Relaxed structures: Fm-3m Cu(100) on P42/n Zr3Si(100)

10 cells of Cu(100) on 1 of Zr3Si(100), with [01-3] along [001]; the film is strained by −2.5% and −3.8% in the plane and +3.8% along its normal. The learned potential PET-MAD placed the film on the substrate, for up to three pairs of terminations. DFT then relaxed up to 6 Å on each side of the interface, with the rest of the substrate held and the rest of the film rigid, and the same atoms of each slab alone.

The interface (Cu70Si12Zr36), relaxed in r2SCAN+rVV10:
118
Lattice="5.4323 0 0 0 11.0004 0 0 0 43.2" pbc="T T F"
Si 1.326 7.858 7.519
Zr 3.991 7.125 7.622
Si 1.157 3.207 8.241
Zr 3.989 3.974 8.173
Zr 2.566 9.917 8.799
Zr 5.33 0.922 9.104
Zr 1.454 5.742 9.197
Zr 5.347 8.62 9.798
Si 4.228 5.944 10.024
Zr 2.677 1.995 10.153
Zr 0.023 3.492 10.903
Si 3.892 10.563 11.053
Zr 2.73 7.892 11.266
Zr 1.228 10.703 11.748
Zr 2.864 4.603 12.089
Zr 0.147 6.674 12.387
Si 1.562 2.257 12.82
Zr 4.226 1.52 12.982
Zr 4.226 9.481 13.588
Si 1.562 8.744 13.75
Zr 0.181 4.31 14.19
Zr 2.897 6.405 14.475
Zr 1.207 0.303 14.805
Zr 2.768 3.122 15.258
Si 3.87 0.465 15.542
Zr 0.052 7.474 15.663
Zr 2.664 9.027 16.407
Si 4.279 5.035 16.529
Zr 5.38 2.378 16.812
Zr 1.509 5.197 17.265
Zr 5.252 10.095 17.595
Zr 2.535 1.19 17.88
Si 1.155 7.752 18.264
Zr 3.911 7.013 18.398
Zr 3.916 3.935 19.119
Si 1.161 3.223 19.331
Zr 2.486 9.814 19.684
Zr 5.152 0.954 20.017
Zr 1.512 5.847 20.284
Zr 5.273 8.71 20.513
Si 4.249 5.98 20.926
Zr 2.572 2.072 21.487
Zr 0.033 3.671 21.994
Si 3.747 10.524 22.032
Zr 2.953 7.935 22.375
Zr 1.085 10.355 22.624
Zr 0.347 6.92 22.92
Cu 4.835 1.344 22.986
Zr 2.821 4.814 23.157
Cu 3.642 9.778 24.431
Cu 2.616 0.946 24.474
Cu 1.19 2.836 24.455
Cu 4.096 2.916 24.547
Cu 0.032 5.046 24.698
Cu 1.226 8.85 24.808
Cu 0.195 0.187 24.928
Cu 2.216 6.631 24.881
Cu 4.416 7.539 24.948
Cu 1.731 4.794 26.475
Cu 3.943 0.542 26.593
Cu 2.823 2.676 26.566
Cu 3.889 5.885 26.598
Cu 0.641 7.038 26.637
Cu 5.023 9.332 26.575
Cu 1.836 10.455 26.568
Cu 0.702 1.649 26.662
Cu 4.991 3.728 26.66
Cu 2.827 8.231 26.654
Cu 3.365 4.324 28.449
Cu 2.287 6.515 28.432
Cu 4.463 7.628 28.439
Cu 1.204 8.747 28.439
Cu 0.141 10.943 28.436
Cu 2.308 1.047 28.467
Cu 4.468 2.128 28.475
Cu 1.217 3.249 28.466
Cu 0.118 5.415 28.451
Cu 3.397 9.852 28.452
Cu 3.927 0.485 30.3
Cu 0.667 1.585 30.3
Cu 2.84 2.685 30.3
Cu 5.013 3.785 30.3
Cu 1.754 4.885 30.3
Cu 3.927 5.985 30.3
Cu 0.667 7.085 30.3
Cu 2.84 8.185 30.3
Cu 5.013 9.285 30.3
Cu 1.754 10.385 30.3
Cu 2.297 1.035 32.127
Cu 4.47 2.135 32.127
Cu 1.21 3.235 32.127
Cu 3.383 4.335 32.127
Cu 0.124 5.435 32.127
Cu 2.297 6.535 32.127
Cu 4.47 7.635 32.127
Cu 1.21 8.735 32.127
Cu 3.383 9.835 32.127
Cu 0.124 10.935 32.127
Cu 3.925 0.487 33.966
Cu 0.666 1.587 33.966
Cu 2.839 2.687 33.966
Cu 5.011 3.787 33.966
Cu 1.752 4.887 33.966
Cu 3.925 5.987 33.966
Cu 0.666 7.087 33.966
Cu 2.839 8.188 33.966
Cu 5.011 9.288 33.966
Cu 1.752 10.388 33.966
Cu 2.296 1.038 35.759
Cu 4.469 2.138 35.759
Cu 1.21 3.238 35.759
Cu 3.383 4.338 35.759
Cu 0.123 5.438 35.759
Cu 2.296 6.538 35.759
Cu 4.469 7.638 35.759
Cu 1.21 8.739 35.759
Cu 3.383 9.839 35.759
Cu 0.123 10.939 35.759

The strained slab of Fm-3m Cu(100) alone (Cu70), relaxed in r2SCAN+rVV10:
70
Lattice="5.4323 0 0 0 11.0004 0 0 0 24" pbc="T T F"
Cu 2.304 1.025 6.489
Cu 4.478 2.121 6.49
Cu 1.217 3.224 6.489
Cu 3.391 4.32 6.489
Cu 0.129 5.423 6.489
Cu 2.304 6.52 6.489
Cu 4.475 7.623 6.489
Cu 1.218 8.721 6.488
Cu 3.39 9.824 6.489
Cu 0.132 10.922 6.489
Cu 3.934 0.472 8.298
Cu 0.675 1.572 8.299
Cu 2.848 2.673 8.299
Cu 5.021 3.772 8.299
Cu 1.761 4.873 8.299
Cu 3.934 5.972 8.298
Cu 0.674 7.073 8.297
Cu 2.847 8.172 8.297
Cu 5.02 9.273 8.298
Cu 1.761 10.373 8.297
Cu 2.305 1.022 10.152
Cu 4.478 2.122 10.152
Cu 1.218 3.223 10.152
Cu 3.391 4.323 10.152
Cu 0.132 5.423 10.152
Cu 2.305 6.523 10.152
Cu 4.477 7.623 10.151
Cu 1.218 8.723 10.151
Cu 3.391 9.822 10.151
Cu 0.132 10.922 10.152
Cu 3.935 0.472 12.003
Cu 0.675 1.572 12.003
Cu 2.848 2.672 12.003
Cu 5.021 3.772 12.003
Cu 1.762 4.872 12.003
Cu 3.935 5.972 12.003
Cu 0.675 7.072 12.003
Cu 2.848 8.172 12.003
Cu 5.021 9.273 12.003
Cu 1.762 10.373 12.003
Cu 2.305 1.022 13.829
Cu 4.478 2.122 13.829
Cu 1.219 3.222 13.829
Cu 3.392 4.322 13.829
Cu 0.132 5.422 13.829
Cu 2.305 6.522 13.829
Cu 4.478 7.622 13.829
Cu 1.219 8.722 13.829
Cu 3.392 9.822 13.829
Cu 0.132 10.922 13.829
Cu 3.933 0.475 15.668
Cu 0.674 1.575 15.668
Cu 2.847 2.675 15.668
Cu 5.02 3.775 15.668
Cu 1.76 4.875 15.668
Cu 3.933 5.975 15.668
Cu 0.674 7.075 15.668
Cu 2.847 8.175 15.668
Cu 5.02 9.275 15.668
Cu 1.76 10.375 15.668
Cu 2.304 1.026 17.462
Cu 4.477 2.126 17.462
Cu 1.218 3.226 17.462
Cu 3.391 4.326 17.462
Cu 0.132 5.426 17.462
Cu 2.304 6.526 17.462
Cu 4.477 7.626 17.462
Cu 1.218 8.726 17.462
Cu 3.391 9.826 17.462
Cu 0.132 10.926 17.462

The interface (Cu70Si12Zr36), relaxed in r2SCAN+rVV10:
118
Lattice="5.4323 0 0 0 11.0004 0 0 0 40.96" pbc="T T F"
Zr 2.399 10.097 6.501
Zr 5.394 0.808 6.729
Zr 1.536 5.706 7.079
Zr 5.366 8.562 7.377
Si 4.307 5.932 7.598
Zr 2.662 2.015 7.744
Zr 0.022 3.537 8.479
Si 3.898 10.559 8.651
Zr 2.721 7.914 8.813
Zr 1.23 10.694 9.377
Zr 2.831 4.629 9.71
Zr 0.221 6.679 9.932
Si 1.56 2.27 10.41
Zr 4.223 1.529 10.56
Zr 4.215 9.472 11.197
Si 1.568 8.735 11.346
Zr 0.181 4.31 11.787
Zr 2.897 6.405 12.072
Zr 1.207 0.303 12.402
Zr 2.768 3.122 12.855
Si 3.87 0.465 13.139
Zr 0.052 7.474 13.26
Zr 2.664 9.027 14.004
Si 4.279 5.035 14.125
Zr 5.38 2.378 14.409
Zr 1.509 5.197 14.862
Zr 5.252 10.095 15.192
Zr 2.535 1.19 15.477
Si 1.154 7.757 15.917
Zr 3.923 7.02 16.079
Zr 3.923 3.98 16.685
Si 1.154 3.243 16.847
Zr 2.572 9.856 17.235
Zr 5.21 0.951 17.561
Zr 1.442 5.771 17.925
Zr 5.381 8.646 18.333
Si 4.196 5.934 18.633
Zr 2.62 2.031 18.845
Zr 5.427 3.517 19.512
Si 3.918 10.606 19.581
Zr 2.666 7.968 19.653
Zr 1.3 10.731 20.587
Zr 2.757 4.708 20.847
Zr 0.135 6.46 20.912
Zr 4.156 1.539 21.53
Si 1.516 2.321 21.582
Zr 4.404 9.17 21.791
Si 1.77 8.185 22.159
Cu 0.043 4.069 22.258
Cu 1.674 5.8 23.296
Cu 3.026 3.413 23.434
Cu 2.141 1.047 23.527
Cu 4.156 5.608 23.534
Cu 1.045 9.904 23.626
Cu 0.038 7.607 23.743
Cu 5.43 2.151 23.753
Cu 4.275 10.935 23.778
Cu 3.135 8.598 23.961
Cu 4.781 3.833 25.388
Cu 0.487 0.514 25.525
Cu 3.694 1.649 25.458
Cu 1.558 2.737 25.506
Cu 2.621 4.898 25.453
Cu 0.477 5.943 25.512
Cu 2.625 10.414 25.548
Cu 3.76 7.022 25.578
Cu 1.534 8.148 25.643
Cu 4.843 9.285 25.558
Cu 5.336 2.159 27.334
Cu 1.002 4.324 27.35
Cu 2.095 1.067 27.367
Cu 3.182 3.255 27.35
Cu 4.276 5.405 27.368
Cu 2.105 6.511 27.381
Cu 5.35 7.617 27.409
Cu 3.193 8.744 27.379
Cu 1.007 9.855 27.388
Cu 4.264 10.966 27.362
Cu 0.465 0.489 29.22
Cu 3.724 1.589 29.22
Cu 1.551 2.689 29.22
Cu 4.811 3.789 29.22
Cu 2.638 4.889 29.22
Cu 0.465 5.989 29.22
Cu 3.724 7.09 29.22
Cu 1.551 8.19 29.22
Cu 4.811 9.29 29.22
Cu 2.638 10.39 29.22
Cu 2.095 1.04 31.047
Cu 5.354 2.139 31.047
Cu 3.181 3.24 31.047
Cu 1.008 4.34 31.047
Cu 4.268 5.44 31.047
Cu 2.095 6.54 31.047
Cu 5.354 7.64 31.047
Cu 3.181 8.74 31.047
Cu 1.008 9.84 31.047
Cu 4.268 10.94 31.047
Cu 0.463 0.487 32.886
Cu 3.723 1.587 32.886
Cu 1.55 2.687 32.886
Cu 4.809 3.787 32.886
Cu 2.636 4.887 32.886
Cu 0.463 5.987 32.886
Cu 3.723 7.087 32.886
Cu 1.55 8.187 32.886
Cu 4.809 9.287 32.886
Cu 2.636 10.387 32.886
Cu 2.094 1.036 34.679
Cu 5.353 2.136 34.679
Cu 3.18 3.236 34.679
Cu 1.008 4.336 34.679
Cu 4.267 5.436 34.679
Cu 2.094 6.536 34.679
Cu 5.353 7.636 34.679
Cu 3.18 8.736 34.679
Cu 1.008 9.836 34.679
Cu 4.267 10.936 34.679

The interface (Cu70Si12Zr36), relaxed in r2SCAN+rVV10:
118
Lattice="5.4323 0 0 0 11.0004 0 0 0 43.2" pbc="T T F"
Si 1.233 3.294 7.55
Zr 4.049 3.95 7.547
Zr 2.447 9.944 8.187
Zr 5.357 0.92 8.374
Zr 1.502 5.831 8.61
Zr 5.301 8.582 9.015
Si 4.262 5.96 9.281
Zr 2.705 1.964 9.45
Zr 0.068 3.52 10.203
Si 3.898 10.541 10.332
Zr 2.705 7.916 10.541
Zr 1.224 10.705 11.038
Zr 2.87 4.618 11.349
Zr 0.166 6.68 11.601
Si 1.586 2.272 12.122
Zr 4.24 1.518 12.27
Zr 4.226 9.481 12.874
Si 1.562 8.744 13.036
Zr 0.181 4.31 13.476
Zr 2.897 6.405 13.761
Zr 1.207 0.303 14.091
Zr 2.768 3.122 14.544
Si 3.87 0.465 14.828
Zr 0.052 7.474 14.949
Zr 2.664 9.027 15.693
Si 4.279 5.035 15.815
Zr 5.38 2.378 16.098
Zr 1.509 5.197 16.551
Zr 5.252 10.095 16.881
Zr 2.535 1.19 17.166
Si 1.154 7.757 17.606
Zr 3.923 7.02 17.768
Zr 3.912 3.995 18.409
Si 1.127 3.272 18.539
Zr 2.576 9.773 18.927
Zr 5.219 0.917 19.275
Zr 1.531 5.856 19.654
Zr 0.022 8.63 20.035
Si 4.277 6.035 20.335
Zr 2.571 1.905 20.394
Zr 0.094 3.612 21.224
Si 3.857 10.438 21.215
Zr 2.991 7.93 21.959
Zr 2.858 4.617 22.317
Zr 1.187 10.544 22.277
Zr 0.373 6.601 22.482
Zr 4.203 1.468 22.847
Si 1.59 2.211 23.035
Cu 0.941 4.107 24.373
Cu 4.308 5.217 24.618
Cu 2.164 6.3 24.572
Cu 2.242 0.599 24.728
Cu 3.307 8.418 24.699
Cu 1.163 9.375 24.693
Cu 4.471 10.515 24.689
Cu 3.203 3.016 24.774
Cu 0.144 1.798 24.945
Cu 5.402 7.364 24.9
Cu 4.898 3.504 26.539
Cu 2.704 4.617 26.534
Cu 0.569 5.649 26.52
Cu 0.606 0.114 26.611
Cu 3.836 1.25 26.563
Cu 3.803 6.76 26.607
Cu 1.669 7.848 26.624
Cu 4.924 8.968 26.645
Cu 2.77 10.043 26.581
Cu 1.694 2.402 26.657
Cu 2.215 0.718 28.436
Cu 0.028 1.815 28.419
Cu 3.303 2.935 28.438
Cu 1.106 4.029 28.428
Cu 4.37 5.115 28.417
Cu 2.197 6.207 28.446
Cu 0.032 7.296 28.442
Cu 3.295 8.412 28.449
Cu 1.129 9.509 28.455
Cu 4.38 10.621 28.451
Cu 0.576 0.166 30.29
Cu 3.836 1.266 30.29
Cu 1.663 2.366 30.29
Cu 4.922 3.466 30.29
Cu 2.749 4.566 30.29
Cu 0.576 5.666 30.29
Cu 3.836 6.766 30.29
Cu 1.663 7.866 30.29
Cu 4.922 8.966 30.29
Cu 2.749 10.066 30.29
Cu 2.206 0.716 32.117
Cu 0.033 1.816 32.117
Cu 3.292 2.916 32.117
Cu 1.119 4.016 32.117
Cu 4.379 5.116 32.117
Cu 2.206 6.216 32.117
Cu 0.033 7.316 32.117
Cu 3.292 8.416 32.117
Cu 1.119 9.516 32.117
Cu 4.379 10.616 32.117
Cu 0.575 0.163 33.956
Cu 3.834 1.263 33.956
Cu 1.661 2.363 33.956
Cu 4.92 3.463 33.956
Cu 2.747 4.563 33.956
Cu 0.575 5.663 33.956
Cu 3.834 6.763 33.956
Cu 1.661 7.863 33.956
Cu 4.92 8.963 33.956
Cu 2.747 10.063 33.956
Cu 2.205 0.712 35.749
Cu 0.032 1.812 35.749
Cu 3.291 2.912 35.749
Cu 1.119 4.012 35.749
Cu 4.378 5.112 35.749
Cu 2.205 6.212 35.749
Cu 0.032 7.312 35.749
Cu 3.291 8.412 35.749
Cu 1.119 9.512 35.749
Cu 4.378 10.613 35.749
